Relaxed crystal structures

MnO(OH) (Pna21), relaxed in r2SCAN+rVV10:
{"group": "Pna2_1", "cell": {"a": 5.427, "b": 5.536, "c": 4.322}, "sites": [["Mn", "4a", 0.265, 0.8868, 0], ["O", "4a", 0.3968, 0.1371, 0.2593], ["O", "4a", 0.5785, 0.3594, 0.7766], ["H", "4a", 0.5123, 0.27, 0.9631]]}
